Relaxed point defects in Ca2GaSbO6 (P21/c)

Each is one defect in a periodic cell, named by the atoms that it adds and removes. Nearby atoms may have rearranged, and its site needn't be the most stable one. Unless it was free, the lattice is the bulk crystal's, which may come from another functional.

One O vacancy (Ca16Ga8O47Sb8, charge +2), loosely relaxed in r2SCAN:
79
Lattice="-10.8058 0 -0.0005 -5.3793 5.5106 7.6871 5.3793 5.5106 -7.6871" pbc="T T T"
Ga -0.016 5.508 -7.658
Ca -2.66 5.232 -5.774
Ca 2.751 5.243 -5.76
O -4.955 5.625 -5.776
O 0.458 5.663 -5.742
O -6.967 6.773 -4.256
O -6.535 3.925 -4.21
O -1.106 3.868 -4.215
O -1.628 6.611 -4.177
Sb -5.413 5.534 -3.857
Ga -2.71 8.234 -3.857
Ga -2.675 2.79 -3.833
Ga 2.681 2.773 -3.837
Sb -0.041 5.476 -3.837
Ga 2.488 8.131 -3.821
O -3.819 4.407 -3.506
O 1.58 4.383 -3.499
O -4.344 7.169 -3.533
O 1.006 7.088 -3.424
O -7.623 8.147 -1.985
O -7.629 2.611 -1.941
O -2.223 2.642 -1.892
Ca 0.066 2.984 -1.931
Ca -5.33 3.103 -1.86
O -0.498 5.316 -1.917
O -5.878 5.424 -1.941
Ca -8.182 5.735 -1.878
Ca -2.77 5.774 -1.931
O -2.291 8.152 -1.927
Ca 0 8.513 -1.864
Ca -5.3 8.484 -1.826
O -9.213 9.859 -0.354
O -9.697 1.624 -0.315
O -4.294 1.624 -0.321
O -9.22 4.345 -0.329
O -3.803 4.379 -0.323
O -9.681 7.108 -0.333
O -4.259 7.1 -0.294
O -3.816 9.885 -0.336
Sb -8.087 2.743 -0.016
Sb -2.693 2.765 0.023
Ga -5.42 5.516 -0.012
Ga -0.011 5.491 -0.016
Sb -8.099 8.266 -0.02
Sb -2.697 8.278 0.002
Ga -10.796 11.014 -0.005
O -6.991 1.122 0.318
O -1.59 1.151 0.35
O -6.505 3.886 0.3
O -6.999 6.654 0.302
O -1.548 6.693 0.326
O -6.495 9.386 0.307
O -1.122 9.424 0.318
O -1.13 3.921 0.435
Ca -10.783 2.437 1.822
Ca -2.746 5.369 1.807
Ca -5.488 2.491 1.905
O -8.517 2.883 1.913
Ca -8.004 5.244 1.899
O -5.009 5.635 1.918
Ca -5.463 7.989 1.909
Ca -10.842 8.065 1.853
O -8.544 8.377 1.913
O -3.139 8.357 1.929
O -3.135 2.962 1.972
O -10.353 5.586 1.974
O -6.505 3.886 3.516
O -12.388 6.547 3.492
O -7.008 6.618 3.55
Sb -5.392 5.493 3.845
Sb -10.678 5.692 3.891
O -9.303 4.343 4.189
O -3.748 4.36 4.158
O -4.267 7.095 4.177
O -9.656 7.236 4.264
O -11.307 5.286 5.695
O -5.806 5.364 5.769
Ca -13.58 5.766 5.76
Ca -8.078 5.771 5.799

One Ca vacancy (Ca15Ga8O48Sb8, charge -2), loosely relaxed in r2SCAN:
79
Lattice="-10.8058 0 -0.0005 -5.3793 5.5106 7.6871 5.3793 5.5106 -7.6871" pbc="T T T"
Ca -2.651 5.213 -5.767
O -4.942 5.636 -5.756
O 0.445 5.631 -5.775
Ca 2.739 5.236 -5.738
O -6.953 6.713 -4.314
O -6.522 3.897 -4.212
O -1.124 3.911 -4.189
O -1.612 6.618 -4.186
Ga -2.71 2.766 -3.85
Ga -2.706 8.248 -3.852
Ga -8.117 2.782 -3.821
Sb -5.46 5.527 -3.824
Sb 0.028 5.518 -3.817
Ga -8.121 8.185 -3.809
O 1.547 4.339 -3.552
O 0.998 7.216 -3.611
O -3.837 4.372 -3.527
O -4.308 7.13 -3.498
O -7.633 2.539 -1.926
O -2.221 2.624 -1.923
Ca -5.366 3.051 -1.915
Ca 0.101 3.062 -1.912
O -5.797 5.383 -1.923
O -0.507 5.387 -1.92
Ca -2.807 5.769 -1.944
O -2.221 8.124 -1.923
O -7.646 8.248 -1.933
Ca -5.363 8.52 -1.918
Ca 0.079 8.516 -1.919
O -4.291 1.614 -0.365
O -4.285 7.132 -0.358
O -3.804 9.867 -0.362
O -9.691 1.601 -0.349
O -9.25 4.322 -0.297
O -3.805 4.36 -0.349
O -9.209 9.864 -0.334
O -9.782 7.203 -0.245
Sb -8.101 2.773 -0.023
Sb -2.701 2.753 0
Ga -10.754 5.518 -0.04
Ga -5.449 5.521 -0.032
Sb -8.104 8.204 -0.035
Sb -2.695 8.251 0
Ga -10.795 11.009 0.009
Ga -5.409 11.012 0.003
O -1.606 1.125 0.328
O -6.499 3.878 0.346
O -1.117 3.892 0.343
O -6.522 9.397 0.33
O -7.002 1.145 0.355
O -1.6 6.638 0.353
O -1.124 9.408 0.356
O -6.939 6.701 0.453
Ca -10.851 2.496 1.902
Ca -5.457 2.473 1.933
O -8.548 2.874 1.921
O -3.163 2.886 1.913
Ca -8.035 5.236 1.899
Ca -2.628 5.224 1.935
O -10.322 5.645 1.93
O -4.922 5.65 1.915
Ca -10.838 8.002 1.896
Ca -5.466 8.019 1.926
O -8.547 8.389 1.915
O -3.163 8.389 1.914
O -11.898 3.91 3.486
O -6.51 3.906 3.475
O -6.993 6.634 3.516
O -12.382 6.654 3.491
Sb -10.794 5.513 3.841
Sb -5.39 5.507 3.834
O -9.198 4.373 4.19
O -3.802 4.377 4.17
O -9.689 7.126 4.207
O -4.292 7.115 4.204
O -5.854 5.344 5.762
O -11.242 5.372 5.764
Ca -13.541 5.719 5.769
Ca -8.143 5.78 5.759

One Ca vacancy (Ca15Ga8O48Sb8, charge -1, atomic moments summing to 0.9 μB), loosely relaxed in r2SCAN:
79
Lattice="-10.8058 0 -0.0005 -5.3793 5.5106 7.6871 5.3793 5.5106 -7.6871" pbc="T T T"
Ca -2.649 5.215 -5.784
Ca 2.741 5.245 -5.754
O -4.945 5.636 -5.765
O 0.442 5.629 -5.763
O -6.958 6.707 -4.304
O -6.528 3.902 -4.204
O -1.119 3.915 -4.176
O -1.626 6.628 -4.189
Ga -8.101 2.754 -3.825
Sb -5.455 5.527 -3.844
Sb 0.005 5.541 -3.816
Ga -8.117 8.191 -3.806
Ga -2.71 8.257 -3.848
O 1.003 7.212 -3.606
O 1.528 4.321 -3.549
O -3.84 4.371 -3.525
O -4.31 7.127 -3.499
O -7.631 2.547 -1.926
O -2.236 2.626 -1.926
Ca -5.358 3.028 -1.919
Ca 0.076 3.04 -1.914
O -5.773 5.374 -1.922
O -0.502 5.39 -1.919
Ca -2.808 5.772 -1.939
O -2.224 8.127 -1.921
O -7.643 8.249 -1.934
Ca -5.359 8.526 -1.919
Ca 0.08 8.523 -1.916
O -9.687 1.603 -0.351
O -4.287 1.612 -0.353
O -4.288 7.131 -0.353
O -3.803 9.869 -0.354
O -9.266 4.311 -0.301
O -3.813 4.361 -0.346
O -9.209 9.863 -0.329
O -9.78 7.203 -0.244
Sb -8.091 2.748 -0.023
Sb -2.7 2.753 -0.002
Ga -10.777 5.541 -0.036
Ga -5.442 5.524 -0.01
Sb -8.103 8.206 -0.041
Sb -2.7 8.256 0.002
Ga -10.797 11.009 0.002
Ga -5.402 11.006 0.002
O -1.597 1.135 0.324
O -6.511 3.884 0.339
O -1.113 3.9 0.33
O -6.524 9.398 0.331
O -6.987 1.142 0.355
O -1.609 6.645 0.36
O -6.946 6.694 0.442
O -1.13 9.41 0.36
Ca -10.858 2.502 1.903
Ca -5.446 2.486 1.928
O -8.556 2.881 1.907
O -3.151 2.886 1.912
Ca -8.031 5.243 1.914
Ca -2.628 5.225 1.944
O -10.322 5.639 1.921
O -4.925 5.647 1.919
Ca -10.832 8.008 1.898
Ca -5.47 8.019 1.922
O -8.533 8.39 1.918
O -3.168 8.394 1.927
O -11.899 3.909 3.487
O -6.511 3.907 3.472
O -6.983 6.638 3.518
O -12.372 6.653 3.488
Sb -10.789 5.507 3.837
Sb -5.386 5.504 3.84
Ga -8.091 8.262 3.839
O -9.195 4.371 4.185
O -3.802 4.373 4.166
O -9.685 7.121 4.196
O -4.285 7.115 4.202
O -11.235 5.38 5.761
O -5.852 5.35 5.763
Ca -13.538 5.705 5.765
Ca -8.144 5.772 5.759

One Ga vacancy (Ca16Ga7O48Sb8, charge -3), loosely relaxed in r2SCAN:
79
Lattice="-10.8058 0 -0.0005 -5.3793 5.5106 7.6871 5.3793 5.5106 -7.6871" pbc="T T T"
Ca 2.947 5.191 -5.884
Ca -2.824 5.264 -5.88
O 0.544 5.644 -5.759
O -5.028 5.561 -5.638
O -1.124 3.917 -4.203
O -7.065 6.627 -4.178
O -1.624 6.613 -4.227
O -6.538 3.874 -4.149
Sb -0.003 5.512 -3.854
Ga -2.715 2.755 -3.842
Ga 2.688 2.755 -3.843
Sb -5.436 5.518 -3.789
O 1.56 4.355 -3.47
O -3.857 4.339 -3.423
O -4.291 7.102 -3.397
O 1.042 7.161 -3.445
Ca -5.354 3.008 -1.963
Ca -8.234 5.789 -1.957
Ca -2.722 5.764 -1.954
O -2.216 8.126 -1.952
O -7.617 2.647 -1.913
O -2.279 2.635 -1.937
Ca 0.016 2.912 -1.879
O -0.453 5.317 -1.929
O -5.947 5.353 -1.893
O -7.575 8.051 -1.929
Ca -5.33 8.58 -1.934
Ca 0.068 8.766 -1.673
O -3.829 4.39 -0.394
O -4.32 7.124 -0.39
O -3.826 9.868 -0.388
O -9.625 1.734 -0.304
O -4.39 1.665 -0.348
O -9.148 4.46 -0.288
O -9.685 7.131 -0.321
O -9.067 9.808 -0.311
Ga -5.405 0 0
Sb -8.082 2.799 0.015
Sb -2.769 2.778 0.001
Ga -5.405 5.511 0.001
Ga -0.002 5.511 0.001
Sb -8.041 8.244 0.001
Sb -2.727 8.222 -0.014
O -1.743 1.213 0.312
O -1.124 3.889 0.322
O -1.663 6.56 0.287
O -1.185 9.287 0.306
O -6.42 9.356 0.349
O -6.985 1.154 0.39
O -6.49 3.898 0.391
O -6.981 6.631 0.395
Ca -10.878 2.254 1.674
Ca -5.479 2.441 1.934
O -3.233 2.971 1.93
O -10.356 5.706 1.929
O -4.863 5.669 1.895
Ca -10.823 8.112 1.881
O -8.528 8.385 1.939
O -3.193 8.375 1.914
O -8.594 2.896 1.953
Ca -2.576 5.232 1.958
Ca -8.088 5.259 1.956
Ca -5.457 8.014 1.965
O -11.851 3.861 3.448
O -6.518 3.92 3.398
O -6.952 6.681 3.425
O -12.369 6.668 3.47
Ga -8.095 2.756 3.844
Ga -2.691 2.755 3.845
Sb -5.373 5.503 3.791
Sb -10.806 5.511 3.854
O -9.186 4.41 4.228
O -3.743 4.394 4.178
O -9.686 7.106 4.203
O -4.272 7.149 4.15
O -5.779 5.458 5.64
O -11.354 5.378 5.759
Ca -13.759 5.83 5.885
Ca -7.982 5.755 5.884

One Ga vacancy (Ca16Ga7O48Sb8, charge -2, atomic moments summing to 0.9 μB), loosely relaxed in r2SCAN:
79
Lattice="-10.8058 0 -0.0005 -5.3793 5.5106 7.6871 5.3793 5.5106 -7.6871" pbc="T T T"
Ca 2.922 5.19 -5.871
Ca -2.791 5.275 -5.853
O 0.535 5.643 -5.761
O -5.016 5.575 -5.646
O -6.535 3.88 -4.162
O -1.125 3.916 -4.198
O -7.051 6.63 -4.175
O -1.616 6.62 -4.22
Sb -0.001 5.512 -3.853
Ga -2.715 2.755 -3.842
Ga 2.688 2.755 -3.843
Sb -5.433 5.51 -3.782
Ga 2.688 8.266 -3.842
O 1.565 4.354 -3.476
O 1.051 7.159 -3.453
O -3.855 4.338 -3.424
O -4.294 7.099 -3.418
Ca -5.354 2.999 -1.957
Ca -8.238 5.787 -1.954
Ca -2.717 5.766 -1.956
O -2.225 8.13 -1.951
O -7.624 2.646 -1.915
O -2.268 2.624 -1.935
Ca 0.027 2.941 -1.886
O -0.445 5.328 -1.927
O -5.95 5.351 -1.892
O -7.598 8.075 -1.921
Ca -5.334 8.577 -1.936
Ca 0.063 8.731 -1.704
O -3.828 4.393 -0.395
O -4.324 7.125 -0.392
O -3.824 9.868 -0.378
O -9.63 1.734 -0.3
O -4.369 1.658 -0.347
O -9.152 4.454 -0.287
O -9.689 7.135 -0.315
O -9.085 9.81 -0.313
Ga -5.405 0 0.001
Sb -8.078 2.803 0.018
Sb -2.764 2.793 -0.013
Ga -5.405 5.511 0.001
Ga -0.002 5.511 0.001
Sb -8.046 8.23 0.015
Sb -2.732 8.219 -0.016
O -1.727 1.212 0.317
O -1.12 3.886 0.315
O -1.659 6.567 0.287
O -1.179 9.286 0.304
O -6.44 9.364 0.347
O -6.985 1.155 0.379
O -6.485 3.897 0.393
O -6.982 6.629 0.396
Ca -10.874 2.292 1.706
Ca -5.474 2.445 1.937
O -3.21 2.946 1.922
O -10.365 5.693 1.928
O -4.859 5.67 1.893
Ca -10.834 8.082 1.89
O -8.539 8.397 1.938
O -3.187 8.375 1.916
O -8.585 2.892 1.952
Ca -2.571 5.234 1.956
Ca -8.093 5.257 1.957
Ca -5.457 8.023 1.958
O -6.515 3.922 3.417
O -6.953 6.682 3.426
O -11.86 3.862 3.455
O -12.374 6.667 3.477
Ga -8.095 2.756 3.844
Sb -5.376 5.51 3.783
Sb -10.808 5.51 3.854
O -9.193 4.403 4.222
O -3.757 4.392 4.175
O -9.684 7.105 4.2
O -4.275 7.141 4.163
O -5.795 5.442 5.644
O -11.345 5.38 5.762
Ca -8.017 5.745 5.855
Ca -13.733 5.832 5.873

One Sb vacancy (Ca16Ga8O48Sb7, charge -5), loosely relaxed in r2SCAN:
79
Lattice="-10.8058 0 -0.0005 -5.3793 5.5106 7.6871 5.3793 5.5106 -7.6871" pbc="T T T"
O -5.135 5.474 -5.935
O 0.573 5.63 -5.759
Ca 3.107 5.182 -5.564
Ca -2.994 5.29 -5.52
O -1.581 6.635 -4.259
O -0.985 3.828 -4.187
O -6.656 3.766 -4.088
O -7.184 6.773 -4.133
Ga -2.629 2.753 -3.811
Sb -0.013 5.511 -3.842
O -3.65 4.243 -3.56
O -4.178 7.26 -3.594
O 0.959 7.195 -3.501
O 1.554 4.386 -3.427
Ca -5.333 3.372 -2.25
Ca -7.823 5.723 -2.174
Ca -3.142 5.837 -2.126
Ca -5.396 8.298 -2.032
O -2.148 2.518 -1.896
O -7.589 2.615 -1.874
Ca 0.082 3.103 -1.884
O -0.598 5.391 -1.927
O -7.671 8.124 -1.9
O -2.207 8.137 -1.917
Ca 0.052 8.513 -1.857
O -5.686 5.54 -1.752
O -9.664 1.598 -0.458
O -4.343 1.671 -0.384
O -9.176 4.404 -0.395
O -9.224 9.837 -0.45
O -3.827 9.848 -0.408
O -3.712 4.401 -0.337
O -9.692 7.123 -0.345
O -4.28 7.171 -0.28
Sb -8.104 2.755 0.001
Sb -2.7 2.756 0.003
Ga -0.013 5.534 -0.021
Sb -8.103 8.265 -0.002
Sb -2.701 8.265 0.002
Ga -5.388 11 0.023
Ga -5.398 5.486 0.05
O -1.689 1.109 0.339
O -6.513 9.407 0.338
O -1.124 9.361 0.283
O -7.031 1.106 0.397
O -1.056 3.839 0.384
O -6.983 6.691 0.447
O -1.577 6.682 0.409
O -6.543 3.91 0.461
Ca -5.483 2.408 1.889
O -8.62 2.894 1.876
O -3.255 2.992 1.898
Ca -2.56 5.228 1.881
Ca -8.108 5.254 1.9
O -10.37 5.745 1.919
O -4.864 5.674 1.946
Ca -5.459 8.019 1.856
O -8.53 8.404 1.897
O -3.199 8.394 1.919
Ca -10.804 8.256 2.04
Ca -10.877 2.131 2.255
O -6.477 3.898 3.444
O -11.87 3.894 3.501
O -6.973 6.635 3.459
O -12.476 6.526 3.587
Ga -8.074 2.798 3.837
Ga -2.772 2.757 3.813
Sb -10.794 5.511 3.842
Sb -5.391 5.509 3.845
Ga -2.709 8.223 3.851
O -9.113 4.496 4.1
O -3.808 4.385 4.231
O -9.717 7.128 4.184
O -4.305 7.122 4.246
O -5.919 5.348 5.743
O -11.216 5.282 5.767
Ca -13.478 5.766 5.788
Ca -8.223 5.791 5.807
Ga -5.383 5.533 7.638

One Sb vacancy (Ca16Ga8O48Sb7, charge -4, atomic moments summing to 0.9 μB), loosely relaxed in r2SCAN:
79
Lattice="-10.8058 0 -0.0005 -5.3793 5.5106 7.6871 5.3793 5.5106 -7.6871" pbc="T T T"
Ga -0.009 5.491 -7.662
O -5.134 5.483 -5.924
O 0.567 5.629 -5.754
Ca 3.096 5.161 -5.58
Ca -2.965 5.313 -5.564
O -1.016 3.839 -4.183
O -1.584 6.641 -4.246
O -6.639 3.77 -4.081
O -7.186 6.761 -4.135
Sb -0.012 5.512 -3.842
O -3.647 4.259 -3.558
O -4.194 7.257 -3.599
O 0.988 7.185 -3.505
O 1.557 4.379 -3.44
Ca -5.341 3.33 -2.201
Ca -7.852 5.703 -2.134
Ca -3.131 5.861 -2.108
Ca -5.378 8.339 -2.009
O -2.17 2.536 -1.908
O -7.595 2.616 -1.876
Ca 0.076 3.094 -1.884
O -0.594 5.391 -1.931
O -7.662 8.114 -1.905
O -2.214 8.14 -1.92
Ca 0.05 8.51 -1.862
O -5.688 5.528 -1.762
O -9.668 1.599 -0.446
O -4.339 1.671 -0.38
O -9.179 4.403 -0.395
O -9.218 9.841 -0.439
O -3.824 9.851 -0.398
O -3.727 4.396 -0.344
O -9.696 7.129 -0.338
O -4.283 7.168 -0.281
Sb -8.105 2.755 0.001
Sb -2.701 2.754 0.001
Ga -0.013 5.531 -0.024
Sb -8.103 8.263 -0.002
Sb -2.702 8.264 0.001
Ga -5.399 5.492 0.057
O -1.672 1.113 0.347
O -6.511 9.401 0.332
O -1.122 9.363 0.284
O -7.028 1.107 0.396
O -1.063 3.838 0.38
O -6.54 3.908 0.448
O -6.988 6.687 0.436
O -1.579 6.68 0.4
Ca -5.477 2.417 1.888
O -8.613 2.894 1.878
O -3.232 2.976 1.909
Ca -2.56 5.234 1.882
Ca -8.109 5.251 1.898
O -10.375 5.733 1.918
O -4.863 5.669 1.946
Ca -5.455 8.02 1.861
O -8.539 8.414 1.901
O -3.189 8.392 1.922
Ca -10.823 8.21 2.017
Ca -10.866 2.171 2.209
O -6.476 3.897 3.448
O -11.866 3.885 3.507
O -6.973 6.632 3.452
O -12.47 6.526 3.584
Ga -8.08 2.804 3.836
Ga -2.761 2.783 3.836
Sb -10.793 5.512 3.842
Sb -5.391 5.511 3.845
Ga -8.02 8.236 3.852
Ga -2.703 8.216 3.852
O -9.117 4.496 4.103
O -3.808 4.389 4.237
O -9.721 7.138 4.178
O -4.306 7.125 4.243
O -5.919 5.351 5.743
O -11.211 5.293 5.767
Ca -13.478 5.771 5.79
Ca -8.223 5.788 5.806
Ga -5.381 5.526 7.633

One interstitial O atom (Ca16Ga8O49Sb8, charge -2), loosely relaxed in r2SCAN:
81
Lattice="-10.8058 0 -0.0005 -5.3793 5.5106 7.6871 5.3793 5.5106 -7.6871" pbc="T T T"
Ca -2.648 5.22 -5.767
Ca 2.705 5.313 -5.784
O -4.951 5.637 -5.806
O 0.405 5.562 -5.765
O -6.521 3.896 -4.219
O -1.167 3.937 -4.166
O -7.01 6.652 -4.239
O -1.585 6.681 -4.236
Sb -5.419 5.515 -3.893
Sb -0.031 5.526 -3.808
Ga 2.654 8.228 -3.85
Ga -2.683 8.274 -3.808
O -3.819 4.366 -3.564
O -4.3 7.147 -3.621
O 1.566 4.411 -3.479
O 1.061 7.123 -3.455
O -7.708 2.561 -1.987
Ca -5.379 3.059 -1.964
O -5.773 5.45 -2.005
Ca -5.366 8.457 -1.958
O -2.31 2.589 -1.929
Ca -0.001 2.927 -1.899
O -0.56 5.334 -1.909
Ca -8.051 5.696 -1.871
Ca -2.901 5.725 -1.893
O -2.302 7.945 -1.871
O -7.659 8.071 -1.924
Ca 0.021 8.599 -1.883
O -4.336 7.119 -0.382
O -3.826 9.865 -0.428
O -4.35 1.598 -0.35
O -9.232 4.37 -0.35
O -3.808 4.352 -0.264
O -9.713 7.108 -0.319
O -9.197 9.85 -0.337
O -9.699 1.679 -0.229
O -6.466 3.782 -0.104
Sb -2.744 2.698 -0.008
Sb -8.085 2.764 -0.046
Ga -0.031 5.494 -0.033
Sb -8.103 8.229 -0.004
Sb -2.748 8.232 0.002
O -1.114 9.389 0.225
O -7.043 1.096 0.329
O -1.615 1.109 0.313
O -1.127 3.825 0.321
O -6.531 9.378 0.338
Ga -5.331 5.478 0.396
O -7.013 6.611 0.358
O -1.602 6.653 0.406
Ca -5.546 2.425 1.796
Ca -10.765 2.53 1.915
O -3.208 2.782 1.911
O -8.426 2.974 1.914
Ca -2.483 5.132 1.924
O -10.443 5.578 1.921
Ca -10.909 7.976 1.881
O -8.594 8.366 1.911
O -3.113 8.579 1.905
O -6.014 4.567 2.029
Ca -8.145 5.342 1.974
O -4.382 6.22 1.973
Ca -5.402 8.196 1.972
O -11.924 3.85 3.494
O -12.406 6.647 3.472
O -6.959 6.709 3.476
Sb -5.351 5.514 3.648
Ga -8.115 8.249 3.835
Ga -2.736 8.257 3.816
Sb -10.852 5.496 3.873
O -3.799 4.347 4.122
O -9.718 7.094 4.147
O -6.686 4.043 4.227
O -9.294 4.353 4.188
O -4.301 7.19 4.233
Ca -7.928 5.62 5.642
Ca -13.711 5.794 5.727
O -11.381 5.328 5.756
O -5.599 5.62 5.767
Ga -10.806 5.488 7.627
Ga -5.371 5.521 7.669

One interstitial O atom (Ca16Ga8O49Sb8, charge -1, atomic moments summing to 0.9 μB), loosely relaxed in r2SCAN:
81
Lattice="-10.8058 0 -0.0005 -5.3793 5.5106 7.6871 5.3793 5.5106 -7.6871" pbc="T T T"
Ca -2.653 5.235 -5.78
Ca 2.744 5.268 -5.798
O -4.957 5.636 -5.786
O 0.446 5.551 -5.782
O -6.524 3.9 -4.212
O -1.162 3.934 -4.201
O -7.018 6.637 -4.205
O -1.577 6.68 -4.245
Sb -5.419 5.512 -3.87
Sb -0.02 5.513 -3.84
Ga -2.709 8.26 -3.821
O -4.311 7.126 -3.566
O -3.837 4.359 -3.535
O 1.573 4.39 -3.5
O 1.069 7.125 -3.491
O -5.832 5.415 -1.956
Ca -5.37 8.504 -1.967
O -7.693 2.619 -1.941
O -2.259 2.595 -1.946
Ca 0.052 2.918 -1.923
Ca -5.369 3.026 -1.929
O -0.495 5.326 -1.927
Ca -8.138 5.748 -1.923
Ca -2.802 5.71 -1.937
O -2.261 7.92 -1.877
O -7.67 8.102 -1.932
Ca 0.061 8.568 -1.865
O -4.303 1.593 -0.355
O -3.78 4.349 -0.35
O -4.32 7.148 -0.414
O -3.805 9.869 -0.431
O -9.18 4.406 -0.316
O -9.699 7.111 -0.321
O -9.195 9.871 -0.339
O -9.664 1.682 -0.238
Ga -10.785 0.031 -0.008
Sb -2.702 2.721 -0.029
Sb -8.066 2.79 0.007
Ga -0.025 5.494 -0.026
Sb -8.1 8.248 -0.01
Sb -2.722 8.24 -0.025
O -6.401 3.828 0.088
Ga -5.357 5.533 0.054
O -1.102 9.404 0.228
O -7 1.136 0.347
O -1.585 1.136 0.34
O -1.104 3.853 0.315
O -7.004 6.628 0.335
O -6.523 9.387 0.336
O -1.596 6.651 0.392
Ca -5.425 2.348 1.762
O -4.674 5.954 1.849
Ca -10.815 2.519 1.917
O -3.166 2.837 1.892
O -8.511 2.968 1.94
Ca -2.556 5.187 1.911
Ca -8.178 5.38 1.913
O -10.448 5.615 1.926
Ca -10.902 7.99 1.883
Ca -5.413 8.109 1.936
O -8.589 8.365 1.906
O -3.12 8.491 1.884
O -6.226 4.293 2.435
O -11.947 3.878 3.486
O -12.418 6.654 3.495
O -6.971 6.694 3.463
Sb -5.379 5.526 3.73
Ga -2.722 2.741 3.824
Ga -8.109 8.257 3.829
Ga -2.704 8.277 3.819
Sb -10.855 5.507 3.866
O -3.826 4.362 4.144
O -4.285 7.185 4.112
O -9.32 4.344 4.204
O -9.709 7.098 4.166
O -6.761 4.053 4.369
Ca -7.99 5.679 5.654
Ca -13.685 5.821 5.736
O -11.372 5.362 5.761
O -5.605 5.691 5.77
Ga -10.785 5.476 7.624

One interstitial Ca atom (Ca17Ga8O48Sb8, charge +2), loosely relaxed in r2SCAN:
81
Lattice="-10.8058 0 -0.0005 -5.3793 5.5106 7.6871 5.3793 5.5106 -7.6871" pbc="T T T"
Ca -2.651 5.323 -5.759
Ca 2.792 5.262 -5.762
O -4.952 5.642 -5.765
O 0.492 5.573 -5.758
O -1.071 3.86 -4.173
O -6.986 6.637 -4.178
O -6.526 3.92 -4.149
O -1.559 6.589 -4.144
Ga 2.675 2.759 -3.824
Ga -2.673 2.881 -3.776
Sb -5.4 5.524 -3.845
Sb 0.034 5.471 -3.832
Ga -8.1 8.231 -3.845
Ga -2.685 8.219 -3.826
O 1.596 4.341 -3.457
O -3.815 4.396 -3.452
O -4.28 7.127 -3.511
O 1.131 7.087 -3.483
O -2.242 2.546 -1.953
Ca -5.328 2.995 -1.953
O -7.646 2.622 -1.939
Ca 0.049 2.976 -1.904
O -0.41 5.35 -1.91
O -5.854 5.402 -1.92
Ca -8.147 5.732 -1.893
Ca -2.707 5.797 -1.938
O -7.645 8.066 -1.902
O -2.264 8.168 -1.945
Ca -5.357 8.482 -1.941
Ca 0.063 8.488 -1.888
O -4.261 1.587 -0.358
O -3.714 4.372 -0.379
O -9.205 9.886 -0.392
O -3.815 9.862 -0.398
O -9.671 1.612 -0.345
O -4.316 7.147 -0.324
O -9.089 4.403 -0.159
Ga -5.276 5.501 -0.088
O -9.687 7.131 -0.147
Ga -10.796 0.004 0.003
Sb -8.064 2.688 -0.044
Sb -2.677 2.718 -0.019
Ga -0.046 5.464 -0.037
Sb -8.07 8.338 -0.03
Sb -2.721 8.281 -0.032
Ga -5.365 10.985 -0.003
O -6.325 3.715 0.182
O -1.637 6.659 0.248
O -6.97 1.072 0.294
O -1.569 1.129 0.338
O -1.065 3.819 0.261
O -6.471 9.38 0.35
O -1.132 9.424 0.297
O -7.024 6.633 0.442
Ca -5.326 2.323 1.906
Ca -10.787 2.523 1.911
O -8.387 2.759 1.915
O -3.112 2.875 1.908
Ca -7.179 4.697 1.87
Ca -2.58 5.225 1.895
O -4.954 5.52 1.916
O -10.761 5.584 1.907
Ca -5.407 7.971 1.921
Ca -11.117 8.086 1.917
O -3.089 8.389 1.912
O -8.586 8.555 1.93
Ca -8.81 6.416 1.997
O -6.98 6.548 3.446
O -11.873 3.807 3.575
O -6.318 3.753 3.619
O -12.456 6.62 3.588
Sb -10.879 5.464 3.879
Sb -5.301 5.489 3.901
O -9.15 4.445 3.969
O -9.727 7.124 4.007
O -3.717 4.377 4.206
O -4.31 7.145 4.157
Ca -8.13 5.722 5.708
O -11.213 5.342 5.777
O -5.828 5.383 5.774
Ca -13.511 5.775 5.764

One interstitial Ca atom (Ca17Ga8O48Sb8, charge +3, atomic moments summing to 0.9 μB), loosely relaxed in r2SCAN:
81
Lattice="-10.8058 0 -0.0005 -5.3793 5.5106 7.6871 5.3793 5.5106 -7.6871" pbc="T T T"
Ca -2.654 5.317 -5.759
Ca 2.799 5.281 -5.762
O -4.962 5.613 -5.764
O 0.489 5.57 -5.761
O -1.067 3.858 -4.17
O -6.975 6.651 -4.182
O -6.538 3.93 -4.139
O -1.561 6.58 -4.13
Ga 2.669 2.775 -3.829
Ga -2.669 2.875 -3.784
Sb -5.4 5.527 -3.838
Sb 0.037 5.467 -3.836
Ga -8.099 8.233 -3.843
Ga -2.671 8.199 -3.824
O 1.598 4.341 -3.459
O -3.824 4.385 -3.457
O -4.274 7.129 -3.51
O 1.131 7.081 -3.491
O -2.257 2.544 -1.955
O -7.661 2.652 -1.94
Ca 0.025 2.944 -1.919
Ca -5.316 3.002 -1.946
O -0.394 5.333 -1.911
O -5.854 5.417 -1.914
Ca -8.151 5.73 -1.879
Ca -2.716 5.78 -1.945
O -7.662 8.062 -1.903
O -2.272 8.184 -1.948
Ca -5.384 8.445 -1.929
Ca 0.073 8.491 -1.892
O -3.72 4.37 -0.375
O -9.212 9.879 -0.378
O -3.816 9.862 -0.402
O -9.666 1.62 -0.344
O -4.258 1.584 -0.349
O -4.306 7.144 -0.316
O -9.079 4.419 -0.058
Ga -5.282 5.503 -0.081
O -9.688 7.127 -0.146
Ga -10.797 0.01 -0.004
Sb -8.058 2.685 -0.04
Sb -2.675 2.722 -0.019
Ga -0.057 5.473 -0.049
Sb -8.069 8.332 -0.027
Sb -2.723 8.289 -0.036
Ga -5.357 10.982 0.003
O -6.33 3.711 0.185
O -1.634 6.663 0.208
O -6.972 1.064 0.27
O -1.557 1.142 0.342
O -1.059 3.826 0.259
O -6.468 9.376 0.341
O -1.143 9.433 0.287
O -7.021 6.63 0.439
Ca -5.308 2.332 1.911
Ca -10.797 2.504 1.909
O -8.362 2.704 1.921
O -3.097 2.881 1.91
Ca -7.182 4.692 1.883
Ca -2.592 5.233 1.891
O -4.959 5.509 1.916
O -10.844 5.664 1.906
Ca -5.415 7.963 1.922
Ca -11.055 8.178 1.914
O -3.074 8.366 1.911
O -8.574 8.539 1.934
Ca -8.825 6.392 1.986
O -6.978 6.55 3.449
O -6.318 3.747 3.629
O -11.862 3.814 3.574
O -12.461 6.626 3.63
O -9.134 4.463 3.853
Sb -10.88 5.469 3.884
Sb -5.299 5.488 3.899
O -9.731 7.117 4.009
O -4.299 7.142 4.148
O -3.716 4.374 4.206
Ca -8.126 5.724 5.691
O -11.194 5.323 5.777
O -5.822 5.398 5.773
Ca -13.525 5.761 5.779
